Relaxed surfaces of Ba5Se3In4 (I4/mmm)

Miller indices refer to the conventional cell with roughly a = 4.8 Å, c = 36.6 Å. A slab's termination, or an adsorbate's site, needn't be the most stable one. Unless it was free, the lattice is the bulk crystal's, which may come from another functional.

A (001) slab (5 Ba, 4 In and 3 Se atoms), relaxed in RPBE with the first 8 atoms held:
12
Lattice="4.914 0 0 0 4.914 0 0 0 31.2901" pbc="T T F"
Ba 0 0 6.682
In 2.457 2.457 7.451
In 2.457 0 9.416
In 0 2.457 9.416
In 0 0 11.367
Ba 2.457 2.457 12.185
Ba 0 0 15.494
Se 2.457 2.457 15.506
Se 0 0 18.813
Ba 2.457 2.457 18.841
Ba 0 0 22.057
Se 2.457 2.457 22.127

A (001) slab with H added as an adsorbate (10 Ba, 1 H, 8 In and 6 Se atoms), relaxed in RPBE with the first 16 atoms held:
25
Lattice="4.914 4.914 0 -4.914 4.914 0 0 0 31.2901" pbc="T T F"
Ba 0 0 6.737
Se -2.457 2.457 6.677
Se 2.457 2.457 6.677
Ba 0 4.914 6.737
Se 0 0 9.973
Ba -2.457 2.457 9.973
Ba 2.457 2.457 9.973
Se 0 4.914 9.973
Ba 0 0 13.296
Se -2.457 2.457 13.284
Se 2.457 2.457 13.284
Ba 0 4.914 13.296
Ba -2.457 2.457 16.605
Ba 2.457 2.457 16.605
In 0 0 17.424
In 0 4.914 17.424
In 0 2.457 19.356
In -2.457 4.914 19.432
In 2.457 4.914 19.432
In 0 7.371 19.474
In -2.29 2.457 21.377
In 2.29 2.457 21.377
Ba 0 5.208 22.503
Ba 0 9.534 22.503
H 0 7.371 23.818

A (001) slab with H added as an adsorbate (10 Ba, 1 H, 8 In and 6 Se atoms), relaxed in RPBE with the first 16 atoms held:
25
Lattice="4.914 4.914 0 -4.914 4.914 0 0 0 31.2901" pbc="T T F"
Ba 0 0 6.737
Se -2.457 2.457 6.677
Se 2.457 2.457 6.677
Ba 0 4.914 6.737
Se 0 0 9.973
Ba -2.457 2.457 9.973
Ba 2.457 2.457 9.973
Se 0 4.914 9.973
Ba 0 0 13.296
Se -2.457 2.457 13.284
Se 2.457 2.457 13.284
Ba 0 4.914 13.296
Ba -2.457 2.457 16.605
Ba 2.457 2.457 16.605
In 0 0 17.424
In 0 4.914 17.424
In 2.449 4.961 19.342
In 0.047 7.363 19.342
In -0.094 2.451 19.358
In -2.463 4.82 19.358
In 2.433 2.433 21.019
In 2.441 7.355 21.376
Ba 4.83 4.83 22.071
Ba -0.001 4.913 22.057
H 2.916 2.916 22.849

A (001) slab (10 Ba, 8 In and 6 Se atoms), relaxed in RPBE with the first 16 atoms held:
24
Lattice="4.914 4.914 0 -4.914 4.914 0 0 0 31.2901" pbc="T T F"
Ba 0 0 6.737
Se -2.457 2.457 6.677
Se 2.457 2.457 6.677
Ba 0 4.914 6.737
Se 0 0 9.973
Ba -2.457 2.457 9.973
Ba 2.457 2.457 9.973
Se 0 4.914 9.973
Ba 0 0 13.296
Se -2.457 2.457 13.284
Se 2.457 2.457 13.284
Ba 0 4.914 13.296
Ba -2.457 2.457 16.605
Ba 2.457 2.457 16.605
In 0 0 17.424
In 0 4.914 17.424
In 0.011 2.457 19.357
In -2.457 4.925 19.358
In 2.457 4.903 19.358
In -0.011 7.371 19.359
In -2.458 2.457 21.289
In -2.456 7.371 21.32
Ba 0 0 22.077
Ba 0 4.914 22.077
